Relaxed structures: Li2MgTiO4

One point defect at a time was put into Li2MgTiO4: O vacancy (6-fold site); Ti-on-Mg antisite; Li interstitial. The perfect cell has 40 atoms. Its lattice was held, and the atoms relaxed.

Li2MgTiO4 (I-4m2), relaxed in r2SCAN:
{"group": "I-4m2", "cell": {"a": 4.033, "c": 8.718}, "sites": [["Li", "2a", 0, 0, 0], ["Li", "2d", 0, 0.5, 0.75], ["Mg", "2b", 0, 0, 0.5], ["O", "4e", 0, 0, 0.2585], ["O", "4f", 0, 0.5, 0.0306], ["Ti", "2c", 0, 0.5, 0.25]]}

Li2MgTiO4 (I-4m2), relaxed in r2SCAN+D3(BJ):
{"group": "I-4m2", "cell": {"a": 4.019, "c": 8.611}, "sites": [["Li", "2a", 0, 0, 0], ["Li", "2d", 0, 0.5, 0.75], ["Mg", "2b", 0, 0, 0.5], ["O", "4e", 0, 0, 0.2575], ["O", "4f", 0, 0.5, 0.0283], ["Ti", "2c", 0, 0.5, 0.25]]}

A neutral O vacancy (6-fold site) in Li2MgTiO4 (I-4m2), 40-atom cell, spin-polarized, relaxed in r2SCAN:
39
Lattice="2.0163 -6.0489 -4.3589 -6.0489 -2.0163 -4.3589 6.0489 2.0163 -4.3589" pbc="T T T"
Li -0.093 -6.042 -11.129
Ti 2.02 -3.879 -10.913
O 2.012 -4.081 -9.021
O 6.029 -4.03 -8.919
Li 0.015 -4.087 -8.799
Li 4.009 -4.048 -8.78
Mg -2 -6.047 -8.699
Mg 2.036 -2.024 -8.684
O 0.01 -1.988 -8.469
O 0.012 -6.051 -8.41
O 4.033 -2.016 -8.422
Li 2.109 -0.007 -6.77
Li -2.016 -4.033 -6.688
O -2.049 -6.077 -6.611
Ti -0.004 -2.17 -6.554
O -1.984 -1.988 -6.611
O 1.994 -2.009 -6.598
O 6.071 -2.023 -6.598
Ti -0.003 -6.096 -6.509
Ti 4.033 -2.016 -6.517
O -4.019 -4.015 -6.433
O -0.013 -4.05 -6.433
Li 2.031 -4.047 -6.362
O 4.026 -4.025 -6.422
O 4.039 -0.007 -6.422
O 0.005 -1.968 -4.662
O -4.013 -2.019 -4.56
O 4.033 -2.016 -4.568
Li -1.993 -2 -4.421
Li 2.002 -1.962 -4.44
Mg -0.019 -4.025 -4.326
Mg 0 0 -4.259
Mg 4.016 -0.002 -4.34
O 2.006 -4.061 -4.11
O 2.005 0.002 -4.051
O 0 0 -2.183
Ti 2.019 0.047 -2.15
Li -0.015 -2.002 -2.004
Li 0 0 -0.138

A neutral O vacancy (6-fold site) in Li2MgTiO4 (I-4m2), 40-atom cell, spin-polarized, relaxed in PBEsol (doubtful):
39
Lattice="2.0144 -6.0432 -4.3558 -6.0432 -2.0144 -4.3558 6.0432 2.0144 -4.3558" pbc="T T T"
Li -0.086 -6.035 -11.1
Ti 2.02 -3.866 -10.904
O 2.009 -4.073 -9.012
O 6.025 -4.027 -8.918
Li 0.013 -4.079 -8.795
Li 4.007 -4.043 -8.771
Mg -2 -6.041 -8.692
Mg 2.03 -2.02 -8.677
O 0.008 -1.982 -8.455
O 0.01 -6.045 -8.406
O 4.029 -2.014 -8.419
Li -2.014 -4.029 -6.654
Li 2.101 -0.008 -6.744
O -2.044 -6.066 -6.598
O -1.985 -1.992 -6.598
O 1.995 -2.014 -6.587
O 6.063 -2.015 -6.587
Ti -0.004 -6.092 -6.506
Ti -0.005 -2.177 -6.548
Ti 4.029 -2.014 -6.514
O -0.009 -4.054 -6.435
O -4.019 -4.004 -6.435
Li 2.029 -4.045 -6.386
O 4.022 -4.021 -6.427
O 4.036 -0.008 -6.427
O 0.005 -1.97 -4.656
O -4.01 -2.016 -4.562
O 4.029 -2.014 -4.572
Li -1.993 -2 -4.415
Li 2.002 -1.964 -4.439
Mg -0.016 -4.023 -4.321
Mg 0 0 -4.264
Mg 4.015 -0.002 -4.336
O 2.006 -4.062 -4.099
O 2.005 0.002 -4.05
O 0 0 -2.183
Ti 2.018 0.049 -2.15
Li -0.015 -1.998 -2.03
Li 0 0 -0.139

A neutral O vacancy (6-fold site) in Li2MgTiO4 (I-4m2), 40-atom cell, spin-polarized, relaxed in r2SCAN+D3(BJ):
39
Lattice="2.0097 -6.029 -4.3054 -6.029 -2.0097 -4.3054 6.029 2.0097 -4.3054" pbc="T T T"
Li -0.086 -6.023 -10.943
Ti 2.015 -3.871 -10.774
O 2.003 -4.059 -8.881
O 6.015 -4.018 -8.802
Li 0.01 -4.066 -8.679
Li 4 -4.031 -8.658
Mg -1.998 -6.028 -8.594
Mg 2.024 -2.01 -8.579
O 0.009 -1.974 -8.374
O 0.009 -6.031 -8.339
O 4.019 -2.01 -8.347
Li -2.01 -4.019 -6.563
Li 2.095 -0.006 -6.638
O -2.04 -6.057 -6.519
Ti -0.005 -2.158 -6.469
O -1.979 -1.982 -6.519
O 1.989 -2 -6.509
O 6.05 -2.019 -6.509
Ti -0.002 -6.074 -6.436
O -4.008 -4.002 -6.369
O -0.011 -4.037 -6.369
O 4.01 -4.011 -6.362
Ti 4.019 -2.01 -6.44
O 4.028 -0.008 -6.362
Li 2.023 -4.034 -6.334
O 0.007 -1.97 -4.576
O -4.005 -2.011 -4.497
O 4.019 -2.01 -4.502
Li -1.991 -1.998 -4.352
Li 1.999 -1.963 -4.374
Mg -0.014 -4.019 -4.274
Mg 4.008 -0.001 -4.289
Mg 0 0 -4.224
O 2.001 -4.055 -4.068
O 2.001 0.002 -4.034
O 0 0 -2.165
Ti 2.012 0.045 -2.131
Li -0.014 -1.995 -2.029
Li 0 0 -0.137

A neutral Ti-on-Mg antisite in Li2MgTiO4 (I-4m2), 40-atom cell, relaxed in r2SCAN:
{"group": "I-4", "cell": {"a": 9.017, "c": 8.718}, "sites": [["Li", "2a", 0, 0, 0], ["Li", "2c", 0, 0.5, 0.25], ["Li", "8g", 0.0998, 0.3028, 0.5061], ["Li", "8g", 0.0999, 0.7988, 0.7569], ["Mg", "8g", 0.1006, 0.3023, 0.9984], ["O", "4e", 0, 0, 0.2697], ["O", "4f", 0, 0.5, 0.5279], ["O", "8g", 0.0959, 0.8064, 0.4764], ["O", "8g", 0.1002, 0.8011, 0.0266], ["O", "8g", 0.1004, 0.3009, 0.2378], ["O", "8g", 0.1015, 0.2997, 0.7588], ["Ti", "2b", 0, 0, 0.5], ["Ti", "2d", 0, 0.5, 0.75], ["Ti", "8g", 0.1024, 0.7953, 0.2438]]}

A neutral Ti-on-Mg antisite in Li2MgTiO4 (I-4m2), 40-atom cell, relaxed in PBEsol:
{"group": "I-4", "cell": {"a": 9.009, "c": 8.712}, "sites": [["Li", "2a", 0, 0, 0], ["Li", "2c", 0, 0.5, 0.25], ["Li", "8g", 0.1, 0.3028, 0.5052], ["Li", "8g", 0.1, 0.7988, 0.7542], ["Mg", "8g", 0.1005, 0.3019, 0.9986], ["O", "4e", 0, 0, 0.2701], ["O", "4f", 0, 0.5, 0.5282], ["O", "8g", 0.096, 0.8063, 0.4766], ["O", "8g", 0.1, 0.8013, 0.0278], ["O", "8g", 0.1005, 0.3007, 0.2388], ["O", "8g", 0.1013, 0.2996, 0.758], ["Ti", "2b", 0, 0, 0.5], ["Ti", "2d", 0, 0.5, 0.75], ["Ti", "8g", 0.1024, 0.7958, 0.2446]]}

A neutral Ti-on-Mg antisite in Li2MgTiO4 (I-4m2), 40-atom cell, relaxed in r2SCAN+D3(BJ):
{"group": "I-4", "cell": {"a": 8.988, "c": 8.611}, "sites": [["Li", "2a", 0, 0, 0], ["Li", "2c", 0, 0.5, 0.25], ["Li", "8g", 0.0997, 0.3027, 0.505], ["Li", "8g", 0.0999, 0.7988, 0.7591], ["Mg", "8g", 0.1008, 0.3024, 0.9986], ["O", "4e", 0, 0, 0.2679], ["O", "4f", 0, 0.5, 0.5256], ["O", "8g", 0.0962, 0.8063, 0.4777], ["O", "8g", 0.1002, 0.801, 0.0241], ["O", "8g", 0.1002, 0.3007, 0.2392], ["O", "8g", 0.1015, 0.2998, 0.758], ["Ti", "2b", 0, 0, 0.5], ["Ti", "2d", 0, 0.5, 0.75], ["Ti", "8g", 0.1025, 0.7954, 0.2436]]}

A neutral Li interstitial in Li2MgTiO4 (I-4m2), 40-atom cell, spin-polarized, relaxed in r2SCAN:
41
Lattice="2.0163 -6.0489 -4.3589 -6.0489 -2.0163 -4.3589 6.0489 2.0163 -4.3589" pbc="T T T"
Li 2.02 -6.046 -13.044
Ti 2.054 -4.071 -10.914
Li 0.022 -6.041 -10.687
O 2.128 -4.034 -8.993
O 5.901 -3.964 -9.045
Li 0.056 -4.015 -8.767
Mg -2.003 -6.069 -8.748
Mg 2.025 -2.036 -8.677
O 0.045 -6.033 -8.532
O 0 -2.005 -8.502
O 4.052 -1.983 -8.389
Li 3.982 -4.192 -8.282
Li -2.057 -3.89 -7.147
O -2.007 -6.085 -6.756
Li 2.028 -0.001 -6.705
Ti 0.097 -6.103 -6.627
O -2.006 -2 -6.637
O 2.018 -2.037 -6.596
O 6.085 -2.01 -6.568
O -0.089 -4.041 -6.463
Ti -0.009 -2.037 -6.546
Ti 4.042 -2.01 -6.494
O 0.016 0.001 -6.488
O 4.064 0.013 -6.469
O -3.943 -4.048 -6.433
O 4.046 -4.035 -6.417
Li 2.012 -4.038 -6.314
Li -1.687 -4.931 -5.463
O -4.009 -2.037 -4.571
O 0.009 -2.006 -4.638
O 4.039 -1.984 -4.596
Li -1.978 -2.033 -4.362
Li 1.993 -1.995 -4.445
Mg 0.06 -0.007 -4.376
Mg 4.015 0.094 -4.394
Mg 0.057 -3.98 -4.275
O 2.022 -4.031 -4.154
O 2.029 -0.028 -4.047
O 0.011 -0.018 -2.231
Ti 2.06 -0.062 -2.126
Li 0.043 -2.038 -2.004

A neutral Li interstitial in Li2MgTiO4 (I-4m2), 40-atom cell, spin-polarized, relaxed in PBEsol:
41
Lattice="2.0144 -6.0432 -4.3558 -6.0432 -2.0144 -4.3558 6.0432 2.0144 -4.3558" pbc="T T T"
Li 2.016 -6.04 -13.033
Ti 2.054 -4.069 -10.906
Li 0.022 -6.038 -10.676
O 2.126 -4.03 -8.988
O 5.892 -3.957 -9.043
Li 0.058 -4.01 -8.762
Mg -2.001 -6.063 -8.741
Mg 2.022 -2.034 -8.671
O 0.043 -6.025 -8.526
O -0.002 -2.002 -8.495
O 4.048 -1.98 -8.381
Li 3.98 -4.188 -8.279
Li -2.057 -3.886 -7.143
O -2.005 -6.084 -6.747
Li 2.027 -0.004 -6.694
Ti 0.099 -6.099 -6.623
O -2.005 -1.998 -6.625
O 2.015 -2.037 -6.584
O 6.079 -2.01 -6.557
O -0.088 -4.037 -6.465
Ti -0.009 -2.039 -6.542
Ti 4.039 -2.012 -6.488
O 0.016 0.001 -6.49
O 4.062 0.013 -6.471
O -3.94 -4.044 -6.434
O 4.042 -4.031 -6.415
Li 2.011 -4.036 -6.307
Li -1.685 -4.922 -5.462
O -4.007 -2.036 -4.57
O 0.007 -2.003 -4.636
O 4.035 -1.979 -4.594
Li -1.977 -2.031 -4.36
Li 1.991 -1.992 -4.443
Mg 0.059 -0.006 -4.374
Mg 4.012 0.097 -4.392
Mg 0.058 -3.975 -4.267
O 2.021 -4.024 -4.15
O 2.028 -0.028 -4.043
O 0.011 -0.018 -2.225
Ti 2.06 -0.063 -2.124
Li 0.045 -2.036 -2.004

A neutral Li interstitial in Li2MgTiO4 (I-4m2), 40-atom cell, spin-polarized, relaxed in r2SCAN+D3(BJ):
41
Lattice="2.0097 -6.029 -4.3054 -6.029 -2.0097 -4.3054 6.029 2.0097 -4.3054" pbc="T T T"
Li 2.013 -6.026 -12.888
Ti 2.044 -4.055 -10.78
Li 0.02 -6.019 -10.569
O 2.117 -4.022 -8.862
O 5.885 -3.952 -8.914
Li 0.054 -4.002 -8.656
Mg -1.996 -6.048 -8.642
Mg 2.018 -2.029 -8.572
O 0.043 -6.013 -8.443
O 0 -1.999 -8.413
O 4.037 -1.968 -8.301
Li 3.968 -4.182 -8.191
Li -2.049 -3.874 -7.041
O -1.999 -6.072 -6.664
Li 2.021 -0.003 -6.624
Ti 0.096 -6.082 -6.545
O -1.999 -1.993 -6.545
Ti -0.009 -2.025 -6.464
O 2.011 -2.03 -6.506
O 6.066 -2.003 -6.481
O -3.932 -4.037 -6.364
O -0.087 -4.031 -6.389
Ti 4.027 -2.001 -6.414
O 0.014 -0.001 -6.417
O 4.052 0.012 -6.397
O 4.032 -4.024 -6.347
Li 2.005 -4.024 -6.247
Li -1.674 -4.922 -5.394
O 0.01 -1.999 -4.56
O -3.998 -2.031 -4.499
O 4.027 -1.978 -4.526
Li 1.987 -1.989 -4.384
Li -1.972 -2.023 -4.308
Mg 0.059 -0.007 -4.323
Mg 4.003 0.092 -4.338
Mg 0.058 -3.966 -4.227
O 2.017 -4.018 -4.118
O 2.024 -0.028 -4.017
O 0.013 -0.017 -2.197
Ti 2.049 -0.059 -2.101
Li 0.042 -2.031 -1.983
